Relaxed structures from a DFT study of SiH2(NEt2)2 adsorbed on β-Si3N4(0001) with 6.0 NH2 and 6.0 NH per nm²

They can include metastable forms and reference structures, such as a clean host or a free molecule. Learned potentials proposed many of the starting structures, and made any amorphous part.

A slab (C8H67N71Si46), relaxed in r2SCAN+rVV10 with the first 60 atoms held:
192
Lattice="13.1581 0 0 -6.5791 11.3953 0 0 0 33" pbc="T T F"
H 10.907 0.976 5
H 6.859 1.361 5
H 1.971 1.461 5
H 4.328 4.775 5
H 0.28 5.159 5
H 8.55 5.26 5
H -2.251 8.573 5
H 6.859 8.957 5
H 1.971 9.058 5
H 4.546 1.866 5.36
H -0.657 2.727 5.36
H 9.268 3.005 5.359
H -2.033 5.664 5.36
H 5.922 6.525 5.36
H 2.689 6.803 5.359
H 4.546 9.463 5.36
H -0.657 10.323 5.36
H -3.89 10.602 5.359
N 8.772 0 6.197
Si 10.487 0.212 6.197
Si 7.731 1.379 6.197
Si 1.52 2.207 6.197
N -0.203 2.392 6.197
N 4.609 2.426 6.197
N 8.752 2.779 6.197
N 2.193 3.798 6.197
Si 3.908 4.011 6.197
Si 1.152 5.177 6.197
Si 8.099 6.006 6.197
N -1.97 6.225 6.197
N 6.376 6.191 6.197
N 2.173 6.577 6.197
N -4.386 7.597 6.197
Si -2.672 7.809 6.197
Si 7.731 8.975 6.197
Si 1.52 9.804 6.197
N -0.203 9.989 6.197
N 4.609 10.023 6.197
N -4.406 10.375 6.197
N 4.386 0 7.649
N 10.985 1.02 7.649
N 1.97 1.372 7.649
N 6.782 1.406 7.649
Si 5.059 1.591 7.649
Si -1.152 2.42 7.649
Si 9.251 3.586 7.649
N -2.193 3.799 7.649
N 4.406 4.818 7.649
N 0.203 5.205 7.649
N 8.549 5.171 7.649
Si -1.52 5.389 7.649
Si 5.427 6.218 7.649
Si 2.672 7.384 7.649
N 4.386 7.597 7.649
N -2.173 8.617 7.649
N 1.97 8.969 7.649
N 6.782 9.003 7.649
Si 5.059 9.188 7.649
Si -1.152 10.017 7.649
Si -3.908 11.183 7.649
N 8.772 0 9.131
Si 10.493 0.2 9.103
Si 7.738 1.39 9.102
Si 1.506 2.208 9.102
N -0.219 2.391 9.095
N 4.617 2.413 9.096
N 8.76 2.792 9.094
N 2.194 3.798 9.132
Si 3.914 3.999 9.103
Si 1.16 5.188 9.102
Si 8.085 6.007 9.102
N -1.961 6.211 9.095
N 6.36 6.191 9.095
N 2.181 6.59 9.094
N -4.386 7.597 9.132
Si -2.664 7.797 9.101
Si 7.738 8.987 9.102
Si 1.505 9.804 9.102
N -0.22 9.99 9.095
N 4.618 10.01 9.096
N -4.399 10.389 9.095
N 4.385 0.001 10.65
N 10.991 1.001 10.556
N 1.952 1.375 10.557
N 6.795 1.421 10.557
Si 5.076 1.587 10.557
Si -1.163 2.406 10.557
Si 9.247 3.602 10.554
N -2.192 3.797 10.647
N 4.413 4.8 10.558
N 0.216 5.215 10.556
N 8.531 5.175 10.556
Si -1.503 5.383 10.555
Si 5.415 6.208 10.557
Si 2.667 7.401 10.555
N -2.167 8.599 10.556
N 1.949 8.973 10.555
N 6.795 9.017 10.557
Si 5.075 9.187 10.559
Si -1.163 10.007 10.556
Si -3.912 11.198 10.556
N 4.386 7.599 10.651
N -0.156 2.417 11.939
N 4.564 2.451 11.941
N 8.756 2.727 11.935
N -2.017 6.247 11.937
N 6.421 6.218 11.939
N 2.182 6.509 11.929
N -0.158 10.026 11.938
N 4.567 10.053 11.945
N -4.403 10.319 11.938
Si 10.477 0.231 12.024
Si 7.727 1.365 12.018
Si 1.538 2.205 12.021
Si 3.898 4.024 12.02
Si 1.145 5.155 12.018
Si 8.116 6.005 12.02
Si -2.681 7.819 12.015
Si 7.725 8.957 12.018
Si 1.537 9.807 12.021
N 8.774 0.001 12.185
N 2.195 3.793 12.187
N -4.385 7.594 12.184
H 4.147 1.818 12.623
H 9.517 2.681 12.612
H -0.498 3.089 12.625
H -2.434 5.614 12.619
H 2.938 6.468 12.612
H 6.082 6.894 12.622
H 4.133 9.418 12.616
H -3.646 10.273 12.619
H -0.495 10.709 12.616
N 10.904 1.147 13.422
N 6.734 1.306 13.432
N 2.1 1.37 13.429
N 4.339 4.926 13.432
N 0.147 5.095 13.43
N 8.677 5.173 13.428
N -2.233 8.719 13.423
N 2.087 8.939 13.397
N 6.725 8.887 13.428
H 1.782 7.979 13.476
H -1.248 8.913 13.543
H 1.778 0.422 13.564
H 11.875 1.355 13.6
H 6.063 2.051 13.554
H 8.369 4.22 13.561
H 5.322 5.12 13.563
H -0.519 5.844 13.554
H 6.058 9.636 13.56
H 10.393 0.935 14.266
H 7.25 1.13 14.284
H 2.037 1.906 14.284
H 3.915 4.582 14.284
H 0.654 4.91 14.285
H 8.614 5.707 14.283
H -2.648 8.38 14.281
H 7.225 8.679 14.281
H 2.085 9.396 14.299
H -2.164 11.088 14.874
H 4.076 10.309 15.07
H 0.139 10.389 15.111
H 4.361 8.605 15.298
H 2.819 6.895 15.402
H 1.161 7.348 15.814
C 4.156 9.535 15.84
C -1.69 11.233 15.846
H 5.215 0.878 15.914
H 8.908 0.423 15.982
H -0.857 9.249 15.985
C -0.503 10.29 15.992
C 2.127 7.056 16.232
H 6.255 9.937 16.209
N 2.866 9.416 16.518
H -2.443 11.061 16.619
H 2.004 6.107 16.761
C 5.319 9.875 16.768
Si 1.994 10.809 17.034
C 2.642 8.134 17.181
N 0.314 10.546 17.177
H 5.155 10.84 17.254
H 5.443 9.123 17.55
H 3.567 7.793 17.664
H 1.914 8.277 17.986
H -1.87 8.989 18.034
H 2.398 11.326 18.374
C -0.39 10.531 18.452
H -1.132 11.339 18.487
H -0.374 8.379 18.745
C -1.084 9.209 18.759
H 0.338 10.751 19.236
H -1.548 9.247 19.746

A slab (C8H67N71Si46), relaxed in r2SCAN+rVV10 with the first 60 atoms held:
192
Lattice="13.1581 0 0 -6.5791 11.3953 0 0 0 33" pbc="T T F"
H 10.907 0.976 5
H 6.859 1.361 5
H 1.971 1.461 5
H 4.328 4.775 5
H 0.28 5.159 5
H 8.55 5.26 5
H -2.251 8.573 5
H 6.859 8.957 5
H 1.971 9.058 5
H 4.546 1.866 5.36
H -0.657 2.727 5.36
H 9.268 3.005 5.359
H -2.033 5.664 5.36
H 5.922 6.525 5.36
H 2.689 6.803 5.359
H 4.546 9.463 5.36
H -0.657 10.323 5.36
H -3.89 10.602 5.359
N 8.772 0 6.197
Si 10.487 0.212 6.197
Si 7.731 1.379 6.197
Si 1.52 2.207 6.197
N -0.203 2.392 6.197
N 4.609 2.426 6.197
N 8.752 2.779 6.197
N 2.193 3.798 6.197
Si 3.908 4.011 6.197
Si 1.152 5.177 6.197
Si 8.099 6.006 6.197
N -1.97 6.225 6.197
N 6.376 6.191 6.197
N 2.173 6.577 6.197
N -4.386 7.597 6.197
Si -2.672 7.809 6.197
Si 7.731 8.975 6.197
Si 1.52 9.804 6.197
N -0.203 9.989 6.197
N 4.609 10.023 6.197
N -4.406 10.375 6.197
N 4.386 0 7.649
N 10.985 1.02 7.649
N 1.97 1.372 7.649
N 6.782 1.406 7.649
Si 5.059 1.591 7.649
Si -1.152 2.42 7.649
Si 9.251 3.586 7.649
N -2.193 3.799 7.649
N 4.406 4.818 7.649
N 0.203 5.205 7.649
N 8.549 5.171 7.649
Si -1.52 5.389 7.649
Si 5.427 6.218 7.649
Si 2.672 7.384 7.649
N 4.386 7.597 7.649
N -2.173 8.617 7.649
N 1.97 8.969 7.649
N 6.782 9.003 7.649
Si 5.059 9.188 7.649
Si -1.152 10.017 7.649
Si -3.908 11.183 7.649
N 8.772 0 9.133
Si 10.493 0.201 9.103
Si 7.737 1.39 9.102
Si 1.506 2.207 9.104
N -0.219 2.391 9.096
N 4.616 2.412 9.095
N 8.76 2.791 9.094
N 2.193 3.798 9.133
Si 3.913 3.998 9.102
Si 1.159 5.189 9.102
Si 8.085 6.006 9.102
N -1.961 6.212 9.095
N 6.36 6.19 9.094
N 2.18 6.591 9.095
N -4.386 7.597 9.132
Si -2.665 7.797 9.102
Si 7.738 8.988 9.101
Si 1.506 9.805 9.103
N -0.22 9.989 9.096
N 4.616 10.01 9.094
N -4.399 10.39 9.095
N 10.992 1.002 10.558
N 1.949 1.376 10.56
N 6.794 1.422 10.557
Si 5.073 1.587 10.557
Si -1.161 2.407 10.559
Si 9.249 3.601 10.554
N -2.191 3.797 10.647
N 4.411 4.801 10.555
N 0.216 5.219 10.558
N 8.532 5.173 10.555
Si -1.504 5.384 10.555
Si 5.415 6.207 10.555
Si 2.667 7.401 10.556
N 4.386 7.597 10.646
N -2.167 8.598 10.558
N 1.949 8.973 10.559
N 6.794 9.017 10.553
Si 5.074 9.184 10.555
Si -1.164 10.006 10.558
Si -3.914 11.198 10.559
N 4.384 0 10.652
N -0.156 2.423 11.943
N 4.559 2.452 11.939
N 8.761 2.724 11.936
N -2.025 6.245 11.936
N 6.422 6.219 11.935
N 2.181 6.522 11.938
N -0.16 10.022 11.942
N 4.556 10.048 11.935
N -4.404 10.312 11.938
Si 10.475 0.227 12.021
Si 7.726 1.367 12.017
Si 1.539 2.208 12.027
Si 3.898 4.028 12.019
Si 1.146 5.163 12.02
Si 8.115 6.004 12.019
Si -2.685 7.819 12.017
Si 7.718 8.953 12.017
Si 1.536 9.807 12.023
N 8.77 0.001 12.186
N 2.194 3.8 12.191
N 8.77 7.593 12.184
H 4.133 1.82 12.617
H 9.517 2.678 12.617
H -0.497 3.098 12.628
H -2.449 5.611 12.613
H 2.94 6.474 12.617
H 6.086 6.902 12.614
H 4.143 9.414 12.618
H -3.645 10.263 12.617
H -0.498 10.703 12.621
N 10.917 1.127 13.428
N 6.724 1.317 13.426
N 2.107 1.356 13.419
N 4.347 4.936 13.418
N 0.14 5.12 13.427
N 8.675 5.172 13.428
N -2.235 8.712 13.431
N 6.703 8.876 13.412
N 2.093 8.973 13.43
H 1.799 0.4 13.526
H 6.052 2.066 13.526
H 5.327 5.147 13.539
H -0.542 5.864 13.504
H -1.252 8.919 13.543
H 6.039 9.625 13.543
H 11.896 1.339 13.559
H 8.365 4.22 13.56
H 1.782 8.021 13.56
H 10.494 0.8 14.286
H 7.236 1.167 14.285
H 2.057 1.855 14.296
H 3.927 4.606 14.275
H 0.661 5.022 14.288
H 8.605 5.707 14.282
H -2.624 8.334 14.284
H 7.193 8.666 14.27
H 2.031 9.503 14.288
H -2.555 11.293 14.922
H 2.058 3.707 15.183
H -4.156 9.797 15.221
H -0.226 10.584 15.214
H -0.192 3.106 15.364
H 0.104 1.383 15.608
H 4.942 1.15 15.718
C 4.536 0.143 15.862
H 2.33 6.015 16.026
H -5.439 10.717 16.006
C -0.234 2.298 16.099
C -0.891 10.565 16.08
C 2.41 3.867 16.215
H 3.504 3.869 16.163
H -1.243 9.538 16.193
C -4.677 9.952 16.169
H 11.875 2.171 16.377
H -5.18 9.019 16.438
C 1.937 5.237 16.687
H 0.848 5.318 16.68
N 3.603 0.198 16.985
H -0.323 10.828 16.975
N 2.031 2.764 17.082
C 0.606 2.595 17.337
C -3.708 10.368 17.27
H -3.004 9.548 17.461
Si 3.201 1.683 17.741
H 2.284 5.438 17.702
H 4.455 2.48 17.761
H 0.204 3.487 17.837
H 0.495 1.776 18.053
H -4.258 10.515 18.204
H 2.674 1.289 19.073

A slab (C8H67N71Si46), relaxed in r2SCAN+rVV10 with the first 60 atoms held:
192
Lattice="13.1581 0 0 -6.5791 11.3953 0 0 0 33" pbc="T T F"
H 10.907 0.976 5
H 6.859 1.361 5
H 1.971 1.461 5
H 4.328 4.775 5
H 0.28 5.159 5
H 8.55 5.26 5
H -2.251 8.573 5
H 6.859 8.957 5
H 1.971 9.058 5
H 4.546 1.866 5.36
H -0.657 2.727 5.36
H 9.268 3.005 5.359
H -2.033 5.664 5.36
H 5.922 6.525 5.36
H 2.689 6.803 5.359
H 4.546 9.463 5.36
H -0.657 10.323 5.36
H -3.89 10.602 5.359
N 8.772 0 6.197
Si 10.487 0.212 6.197
Si 7.731 1.379 6.197
Si 1.52 2.207 6.197
N -0.203 2.392 6.197
N 4.609 2.426 6.197
N 8.752 2.779 6.197
N 2.193 3.798 6.197
Si 3.908 4.011 6.197
Si 1.152 5.177 6.197
Si 8.099 6.006 6.197
N -1.97 6.225 6.197
N 6.376 6.191 6.197
N 2.173 6.577 6.197
N -4.386 7.597 6.197
Si -2.672 7.809 6.197
Si 7.731 8.975 6.197
Si 1.52 9.804 6.197
N -0.203 9.989 6.197
N 4.609 10.023 6.197
N -4.406 10.375 6.197
N 4.386 0 7.649
N 10.985 1.02 7.649
N 1.97 1.372 7.649
N 6.782 1.406 7.649
Si 5.059 1.591 7.649
Si -1.152 2.42 7.649
Si 9.251 3.586 7.649
N -2.193 3.799 7.649
N 4.406 4.818 7.649
N 0.203 5.205 7.649
N 8.549 5.171 7.649
Si -1.52 5.389 7.649
Si 5.427 6.218 7.649
Si 2.672 7.384 7.649
N 4.386 7.597 7.649
N -2.173 8.617 7.649
N 1.97 8.969 7.649
N 6.782 9.003 7.649
Si 5.059 9.188 7.649
Si -1.152 10.017 7.649
Si -3.908 11.183 7.649
N 8.773 0 9.134
Si 10.494 0.201 9.104
Si 7.739 1.391 9.103
Si 1.505 2.208 9.101
N -0.22 2.391 9.095
N 4.618 2.414 9.094
N 8.761 2.792 9.095
N 2.193 3.799 9.132
Si 3.914 3.999 9.102
Si 1.159 5.189 9.102
Si 8.086 6.006 9.102
N -1.961 6.211 9.096
N 6.361 6.19 9.094
N 2.18 6.591 9.095
N -4.386 7.597 9.132
Si -2.664 7.797 9.102
Si 7.738 8.987 9.101
Si 1.506 9.805 9.103
N -0.219 9.989 9.095
N 4.617 10.01 9.095
N -4.399 10.389 9.094
N 4.386 0.002 10.646
N 10.992 1 10.561
N 1.953 1.376 10.553
N 6.796 1.421 10.557
Si 5.077 1.589 10.555
Si -1.162 2.406 10.559
Si 9.248 3.601 10.557
N 4.411 4.802 10.556
N 0.217 5.218 10.558
N 8.532 5.173 10.555
Si -1.503 5.385 10.557
Si 5.416 6.208 10.556
Si 2.668 7.401 10.556
N 4.387 7.598 10.649
N -2.165 8.599 10.557
N 1.95 8.973 10.559
N 6.794 9.018 10.556
Si 5.074 9.185 10.558
Si -1.164 10.007 10.556
Si -3.911 11.199 10.554
N -2.191 3.797 10.651
N -0.15 2.424 11.937
N 4.561 2.454 11.935
N 8.758 2.723 11.939
N -2.014 6.25 11.94
N 6.423 6.219 11.936
N 2.182 6.518 11.937
N -0.161 10.025 11.939
N 4.555 10.046 11.942
N -4.401 10.319 11.935
Si 10.474 0.228 12.027
Si 7.722 1.365 12.023
Si 1.545 2.209 12.017
Si 3.9 4.028 12.02
Si 1.147 5.16 12.019
Si 8.117 6.006 12.018
Si -2.679 7.823 12.02
Si 7.728 8.957 12.015
Si 1.532 9.806 12.022
N 8.769 -0.001 12.198
N 2.196 3.799 12.189
N -4.383 7.595 12.181
H 4.141 1.82 12.615
H 9.517 2.676 12.618
H -0.489 3.104 12.617
H -2.435 5.617 12.621
H 2.943 6.468 12.614
H 6.085 6.896 12.62
H 4.136 9.411 12.62
H -3.644 10.274 12.616
H -0.498 10.709 12.617
N 10.934 1.142 13.417
N 6.71 1.309 13.422
N 2.123 1.368 13.411
N 4.342 4.93 13.428
N 0.146 5.104 13.431
N 8.679 5.177 13.424
N -2.241 8.725 13.428
N 2.075 8.95 13.425
N 6.723 8.889 13.418
H 11.919 1.345 13.518
H 6.038 2.055 13.532
H -0.513 5.861 13.547
H 1.777 7.986 13.501
H 6.05 9.634 13.536
H 1.807 0.419 13.55
H 8.374 4.225 13.566
H 5.323 5.129 13.564
H -1.262 8.939 13.56
H 10.532 0.855 14.299
H 7.195 1.116 14.286
H 2.085 1.902 14.267
H 3.906 4.615 14.284
H 0.658 4.927 14.285
H 8.636 5.713 14.278
H -2.67 8.403 14.284
H 7.214 8.693 14.28
H 1.926 9.443 14.295
H 4.075 10.103 14.997
H -0.402 2.654 15.056
H 2.143 11.32 15.231
H -1.898 4.276 15.306
H 9.97 3.091 15.396
H 4.897 7.838 15.366
H 5.668 10.172 15.711
H 1.807 3.457 15.843
H 0.472 1.367 15.861
C 4.629 9.902 15.924
C -0.032 2.322 16.035
C 10.518 3.837 15.976
C 4.553 8.411 16.23
C 8.519 0.22 16.265
H 9.825 4.629 16.267
H 7.443 0.124 16.435
H 8.791 1.274 16.365
H 3.53 8.095 16.441
C 0.982 3.34 16.552
H 0.529 4.324 16.689
N -1.137 2.082 16.95
N 4.167 10.756 17.014
H 5.17 8.164 17.096
C 11.151 3.221 17.218
H 2.357 9.73 17.225
C 2.731 10.759 17.251
H 1.396 3.023 17.511
Si 11.777 0.554 17.699
H 6.545 11.323 17.733
H -1.46 4.002 17.765
H 10.363 2.882 17.897
H 2.55 11.122 18.267
H 11.171 0.841 19.025

A slab (C8H67N71Si46), relaxed in r2SCAN+rVV10 with the first 60 atoms held:
192
Lattice="13.1581 0 0 -6.5791 11.3953 0 0 0 33" pbc="T T F"
H 10.907 0.976 5
H 6.859 1.361 5
H 1.971 1.461 5
H 4.328 4.775 5
H 0.28 5.159 5
H 8.55 5.26 5
H -2.251 8.573 5
H 6.859 8.957 5
H 1.971 9.058 5
H 4.546 1.866 5.36
H -0.657 2.727 5.36
H 9.268 3.005 5.359
H -2.033 5.664 5.36
H 5.922 6.525 5.36
H 2.689 6.803 5.359
H 4.546 9.463 5.36
H -0.657 10.323 5.36
H -3.89 10.602 5.359
N 8.772 0 6.197
Si 10.487 0.212 6.197
Si 7.731 1.379 6.197
Si 1.52 2.207 6.197
N -0.203 2.392 6.197
N 4.609 2.426 6.197
N 8.752 2.779 6.197
N 2.193 3.798 6.197
Si 3.908 4.011 6.197
Si 1.152 5.177 6.197
Si 8.099 6.006 6.197
N -1.97 6.225 6.197
N 6.376 6.191 6.197
N 2.173 6.577 6.197
N -4.386 7.597 6.197
Si -2.672 7.809 6.197
Si 7.731 8.975 6.197
Si 1.52 9.804 6.197
N -0.203 9.989 6.197
N 4.609 10.023 6.197
N -4.406 10.375 6.197
N 4.386 0 7.649
N 10.985 1.02 7.649
N 1.97 1.372 7.649
N 6.782 1.406 7.649
Si 5.059 1.591 7.649
Si -1.152 2.42 7.649
Si 9.251 3.586 7.649
N -2.193 3.799 7.649
N 4.406 4.818 7.649
N 0.203 5.205 7.649
N 8.549 5.171 7.649
Si -1.52 5.389 7.649
Si 5.427 6.218 7.649
Si 2.672 7.384 7.649
N 4.386 7.597 7.649
N -2.173 8.617 7.649
N 1.97 8.969 7.649
N 6.782 9.003 7.649
Si 5.059 9.188 7.649
Si -1.152 10.017 7.649
Si -3.908 11.183 7.649
N 8.772 0 9.131
Si 10.493 0.2 9.102
Si 7.738 1.39 9.102
Si 1.505 2.208 9.102
N -0.22 2.393 9.096
N 4.617 2.413 9.095
N 8.759 2.793 9.095
N 2.193 3.799 9.132
Si 3.914 3.999 9.102
Si 1.158 5.188 9.102
Si 8.085 6.006 9.103
N -1.962 6.211 9.095
N 6.36 6.189 9.096
N 2.181 6.59 9.095
N -4.386 7.596 9.132
Si -2.665 7.797 9.102
Si 7.739 8.987 9.101
Si 1.506 9.804 9.102
N -0.219 9.988 9.095
N 4.617 10.01 9.094
N -4.398 10.389 9.095
N 4.387 0 10.649
N 10.991 1.001 10.555
N 1.951 1.376 10.557
N 6.794 1.419 10.556
Si 5.075 1.587 10.557
Si -1.165 2.409 10.557
Si 9.244 3.601 10.558
N 4.412 4.8 10.557
N 0.214 5.218 10.557
N 8.528 5.174 10.559
Si -1.506 5.386 10.558
Si 5.417 6.206 10.558
Si 2.668 7.399 10.556
N 4.387 7.596 10.649
N -2.168 8.6 10.555
N 1.953 8.971 10.556
N 6.795 9.015 10.555
Si 5.075 9.182 10.555
Si -1.162 10.005 10.556
Si -3.911 11.199 10.555
N 10.963 3.799 10.651
N -0.16 2.42 11.94
N 4.56 2.452 11.94
N 8.755 2.718 11.937
N 6.421 6.224 11.943
N -2.016 6.253 11.941
N 2.175 6.522 11.937
N -0.155 10.016 11.937
N 4.562 10.046 11.936
N -4.402 10.323 11.937
Si 10.478 0.223 12.017
Si 7.724 1.356 12.017
Si 1.534 2.207 12.021
Si 3.893 4.024 12.018
Si 1.144 5.161 12.018
Si 8.118 6.008 12.024
Si -2.681 7.827 12.019
Si 7.725 8.963 12.017
Si 1.539 9.802 12.02
N 2.189 3.796 12.183
N -4.386 7.598 12.19
N 2.195 11.391 12.182
H 4.139 1.818 12.62
H 9.515 2.669 12.615
H -0.501 3.092 12.626
H -2.44 5.619 12.618
H 2.931 6.473 12.619
H 6.09 6.918 12.614
H 4.146 9.414 12.619
H -3.644 10.274 12.616
H -0.491 10.697 12.617
N 10.915 1.123 13.424
N 6.72 1.279 13.422
N 2.096 1.377 13.429
N 4.329 4.937 13.419
N 0.146 5.102 13.434
N 8.684 5.157 13.415
N -2.241 8.745 13.415
N 6.719 8.907 13.422
N 2.101 8.97 13.429
H 6.048 2.022 13.549
H 8.376 4.201 13.526
H 5.305 5.175 13.523
H -1.263 8.958 13.546
H 6.061 9.664 13.541
H 1.79 0.424 13.562
H 11.89 1.337 13.572
H -0.505 5.865 13.557
H 1.791 8.019 13.565
H 10.462 0.827 14.277
H 7.218 1.09 14.28
H 2.031 1.911 14.284
H 3.932 4.601 14.286
H 0.667 4.929 14.284
H 8.635 5.66 14.29
H -2.674 8.434 14.273
H 7.228 8.725 14.277
H 2.042 9.506 14.284
H 6.568 6.029 15.054
H -2.448 6.053 15.094
H 6.323 3.784 15.178
H -1.7 3.91 15.194
H 9.828 3.289 15.398
H 4.852 7.734 15.414
H -0.557 7.464 15.825
C 10.786 3.423 15.905
H 7.231 7.382 15.945
C 6.534 6.54 16.027
H 11.202 2.437 16.124
H 7.662 3.134 16.123
C -2.434 6.441 16.122
H -3.001 7.379 16.108
C 6.602 3.395 16.159
H 6.027 2.479 16.325
H 4.387 6.292 16.302
C 5.131 7.09 16.25
H -0.375 5.847 16.497
C -0.995 6.745 16.521
N -3.126 5.537 17.029
N 7.025 5.681 17.098
C 10.628 4.216 17.196
H 5.083 7.661 17.179
C 6.334 4.41 17.267
H 5.256 4.59 17.346
H -0.95 7.161 17.53
H -1.55 4.303 17.685
Si 8.563 5.977 17.809
H 9.997 3.655 17.892
H 8.643 7.455 17.942
H 6.641 3.988 18.228
H 8.534 5.217 19.084

The free adsorbate (C8H22N2Si), relaxed in r2SCAN+rVV10:
33
C8H22N2Si
Si 0.552 1.139 0.499
H 0.79 1.414 1.943
H 0.928 2.321 -0.329
C 0.637 -2.417 -0.42
C 1.444 -1.451 0.439
N 1.537 -0.112 -0.129
C 2.555 0.074 -1.151
C 3.964 0.247 -0.593
H -0.392 -2.069 -0.512
H 1.058 -2.5 -1.424
H 0.627 -3.417 0.021
H 0.98 -1.38 1.429
H 2.451 -1.852 0.609
H 2.535 -0.777 -1.843
H 2.293 0.956 -1.742
H 4.258 -0.607 0.019
H 4.017 1.142 0.03
H 4.693 0.345 -1.4
C -2.712 -0.526 1.861
C -2.013 0.8 1.578
N -1.116 0.751 0.434
C -1.729 0.511 -0.866
C -2.646 1.633 -1.338
H -1.979 -1.323 2.005
H -3.375 -0.819 1.046
H -3.32 -0.448 2.765
H -2.769 1.587 1.45
H -1.421 1.088 2.449
H -0.921 0.371 -1.591
H -2.283 -0.437 -0.858
H -3.509 1.751 -0.68
H -2.108 2.582 -1.365
H -3.024 1.421 -2.34
